Relaxed surfaces of Fe3CuAl4 (P4/mmm)

Miller indices refer to the conventional cell with roughly a = 2.8 Å, c = 26.4 Å. A slab's termination, or an adsorbate's site, needn't be the most stable one. Unless it was free, the lattice is the bulk crystal's, which may come from another functional.

A (001) slab with OH added as an adsorbate (Al40Cu10Fe30HO, net moment 13.2 μB), relaxed in RPBE with the first 40 atoms held:
82
Lattice="2.7023 5.4045 0 -5.4045 2.7023 0 0 0 41.2951" pbc="T T F"
Cu 0 0 5.978
Cu -2.702 2.702 5.978
Cu 0 2.702 5.978
Cu -2.702 5.405 5.978
Cu 0 5.405 5.978
Al -1.351 1.351 7.708
Al -4.053 4.053 7.708
Al -1.351 4.053 7.708
Al 1.351 4.053 7.708
Al -1.351 6.756 7.708
Fe 0 0 9.445
Fe -2.702 2.702 9.445
Fe 0 2.702 9.445
Fe -2.702 5.405 9.445
Fe 0 5.405 9.445
Al -1.351 1.351 11.193
Al -4.053 4.053 11.193
Al -1.351 4.053 11.193
Al 1.351 4.053 11.193
Al -1.351 6.756 11.193
Cu 0 0 13.046
Cu -2.702 2.702 13.046
Cu 0 2.702 13.046
Cu -2.702 5.405 13.046
Cu 0 5.405 13.046
Al -1.351 1.351 14.892
Al -4.053 4.053 14.892
Al -1.351 4.053 14.892
Al 1.351 4.053 14.892
Al -1.351 6.756 14.892
Fe 0 0 16.67
Fe -2.702 2.702 16.67
Fe 0 2.702 16.67
Fe -2.702 5.405 16.67
Fe 0 5.405 16.67
Al -1.351 1.351 18.489
Al -4.053 4.053 18.489
Al -1.351 4.053 18.489
Al 1.351 4.053 18.489
Al -1.351 6.756 18.489
Fe -2.703 2.702 20.302
Fe 0 2.701 20.302
Fe -2.702 5.404 20.301
Fe -0.001 5.404 20.301
Fe 2.702 5.403 20.3
Al -1.351 1.35 22.113
Al -4.054 4.052 22.114
Al -1.353 4.052 22.115
Al 1.351 4.052 22.112
Al -1.351 6.755 22.114
Fe -2.705 2.698 23.924
Fe -0.001 2.699 23.921
Fe -2.704 5.405 23.924
Fe 0.003 5.402 23.92
Fe 2.7 5.404 23.923
Al -1.35 1.347 25.733
Al 1.351 4.05 25.73
Al -4.058 4.054 25.733
Al -1.351 4.053 25.72
Al -1.354 6.75 25.728
Fe -2.701 2.698 27.506
Fe -0.005 2.73 27.542
Fe -0.005 5.394 27.536
Fe -2.701 8.096 27.534
Fe -2.701 5.387 27.556
Al -1.362 1.359 29.271
Al -4.024 4.044 29.317
Al -1.376 6.746 29.336
Al -1.342 4.047 29.411
Al 1.343 4.049 29.405
Fe -0.038 2.58 31.002
Fe -5.359 2.791 30.989
Fe -2.711 5.371 30.986
Fe 0.045 5.536 31.006
Fe -2.753 2.621 31.083
Al 1.349 4.054 32.405
Al -1.317 4.075 32.453
Al -1.422 6.706 32.645
Al -1.31 1.35 32.743
Al -4.059 4.068 32.675
O 0.046 1.422 34.15
H 0.073 0.658 34.757
